Relaxed structures: P63/mmc Tc(10-10) on Fm-3m Au(110)

6 cells of Tc(10-10) on 6 of Au(110), with [1-210] along [001]; the film is strained by +0.3% and −0.4% in the plane and +0.3% along its normal. The learned potential PET-MAD placed the film on the substrate, for up to three pairs of terminations. DFT then relaxed up to 6 Å on each side of the interface, with the rest of the substrate held and the rest of the film rigid, and the same atoms of each slab alone.

The interface (Au48Tc60), relaxed in r2SCAN+rVV10:
108
Lattice="0 8.2232 0 -8.722 0 0 0 0 35.84" pbc="T T F"
Au -7.262 2.052 6.813
Au -4.355 2.052 6.813
Au -1.448 2.052 6.813
Au -7.262 6.164 6.813
Au -4.355 6.164 6.813
Au -1.448 6.164 6.813
Au -8.717 4.108 8.072
Au -5.81 4.108 8.072
Au -2.903 4.108 8.072
Au -8.717 8.22 8.072
Au -5.81 8.22 8.072
Au -2.903 8.22 8.072
Au -7.264 2.054 9.656
Au -4.357 2.054 9.656
Au -1.45 2.054 9.656
Au -7.264 6.166 9.656
Au -4.357 6.166 9.656
Au -1.45 6.166 9.656
Au -8.72 0.001 11.07
Au -5.813 0.001 11.07
Au -2.906 0.001 11.07
Au -8.72 4.112 11.07
Au -5.813 4.112 11.07
Au -2.906 4.112 11.07
Au -4.365 6.168 12.394
Au -7.309 2.056 12.536
Au -1.415 2.056 12.536
Au -7.305 6.169 12.505
Au -1.415 6.168 12.49
Au -4.366 2.056 12.573
Au -5.894 0.102 13.975
Au -2.837 0.092 13.956
Au -5.895 4.011 13.973
Au -2.837 4.018 13.956
Au -0.004 0.461 14.427
Au -0.003 3.648 14.428
Au -4.37 6.166 15.051
Au -1.355 6.165 15.23
Au -7.344 6.168 15.259
Au -4.353 2.055 15.554
Au -7.224 2.053 16.445
Au -1.488 2.055 16.467
Au -3.008 4.451 16.734
Au -3.005 7.881 16.733
Au -5.693 4.439 16.765
Au -5.691 7.893 16.767
Au -0.005 4.465 17.164
Au -0.005 7.866 17.164
Tc -6.694 6.166 18.801
Tc -2.083 6.166 18.805
Tc -6.658 0.704 18.958
Tc -2.124 0.703 18.954
Tc -6.658 3.405 18.958
Tc -2.124 3.406 18.954
Tc -4.391 4.786 19.577
Tc -4.39 7.543 19.577
Tc -4.388 2.053 19.661
Tc -0.032 2.052 19.683
Tc -0.031 4.794 19.799
Tc -0.031 7.533 19.799
Tc -6.549 2.054 21.249
Tc -2.235 2.054 21.249
Tc -6.53 4.809 21.18
Tc -2.252 4.808 21.181
Tc -6.53 7.523 21.179
Tc -2.252 7.523 21.18
Tc -4.391 6.165 21.948
Tc -4.392 0.676 21.953
Tc -0.031 0.693 22.009
Tc -4.391 3.431 21.953
Tc -0.029 3.413 22.009
Tc -0.029 6.165 22.037
Tc -6.572 0.679 23.588
Tc -2.21 0.679 23.588
Tc -6.572 3.43 23.588
Tc -2.211 3.429 23.587
Tc -6.568 6.166 23.582
Tc -2.217 6.166 23.582
Tc -4.39 2.055 24.358
Tc -0.029 2.055 24.358
Tc -4.39 4.797 24.358
Tc -0.029 4.797 24.358
Tc -4.39 7.538 24.358
Tc -0.029 7.538 24.358
Tc -6.575 2.053 25.973
Tc -2.214 2.053 25.973
Tc -6.575 4.794 25.973
Tc -2.214 4.794 25.973
Tc -6.575 7.535 25.973
Tc -2.214 7.535 25.973
Tc -4.386 0.683 26.771
Tc -0.025 0.683 26.771
Tc -4.386 3.425 26.771
Tc -0.025 3.425 26.771
Tc -4.386 6.166 26.771
Tc -0.025 6.166 26.771
Tc -6.573 0.683 28.318
Tc -2.211 0.683 28.318
Tc -6.573 3.424 28.318
Tc -2.211 3.424 28.318
Tc -6.573 6.165 28.318
Tc -2.211 6.165 28.318
Tc -4.392 2.049 28.993
Tc -0.031 2.049 28.993
Tc -4.392 4.79 28.993
Tc -0.031 4.79 28.993
Tc -4.392 7.531 28.993
Tc -0.031 7.531 28.993

The strained slab of P63/mmc Tc(10-10) alone (Tc60), relaxed in r2SCAN+rVV10:
60
Lattice="0 8.2232 0 -8.722 0 0 0 0 23.04" pbc="T T F"
Tc -6.573 0.682 6.568
Tc -2.212 0.682 6.568
Tc -6.573 3.423 6.568
Tc -2.212 3.423 6.568
Tc -6.573 6.164 6.568
Tc -2.212 6.164 6.568
Tc -4.393 2.054 7.198
Tc -0.032 2.054 7.198
Tc -4.393 4.795 7.198
Tc -0.032 4.795 7.198
Tc -4.393 7.536 7.198
Tc -0.032 7.536 7.198
Tc -6.574 2.053 8.774
Tc -2.213 2.053 8.774
Tc -6.574 4.794 8.774
Tc -2.213 4.794 8.774
Tc -6.574 7.535 8.774
Tc -2.213 7.535 8.774
Tc -4.393 0.683 9.53
Tc -0.032 0.683 9.53
Tc -4.393 3.424 9.53
Tc -0.032 3.424 9.53
Tc -4.393 6.165 9.53
Tc -0.032 6.165 9.53
Tc -6.574 0.681 11.147
Tc -2.213 0.681 11.147
Tc -6.574 3.422 11.147
Tc -2.213 3.422 11.147
Tc -6.574 6.164 11.147
Tc -2.213 6.164 11.147
Tc -4.392 2.053 11.904
Tc -0.031 2.053 11.904
Tc -4.392 4.794 11.904
Tc -0.031 4.794 11.904
Tc -4.392 7.535 11.904
Tc -0.031 7.535 11.904
Tc -6.577 2.05 13.519
Tc -2.216 2.05 13.519
Tc -6.577 4.791 13.519
Tc -2.216 4.791 13.519
Tc -6.577 7.532 13.519
Tc -2.216 7.532 13.519
Tc -4.388 0.681 14.317
Tc -0.027 0.681 14.317
Tc -4.388 3.422 14.317
Tc -0.027 3.422 14.317
Tc -4.388 6.163 14.317
Tc -0.027 6.163 14.317
Tc -6.574 0.681 15.864
Tc -2.213 0.681 15.864
Tc -6.574 3.422 15.864
Tc -2.213 3.422 15.864
Tc -6.574 6.163 15.864
Tc -2.213 6.163 15.864
Tc -4.394 2.046 16.539
Tc -0.033 2.046 16.539
Tc -4.394 4.788 16.539
Tc -0.033 4.788 16.539
Tc -4.394 7.529 16.539
Tc -0.033 7.529 16.539
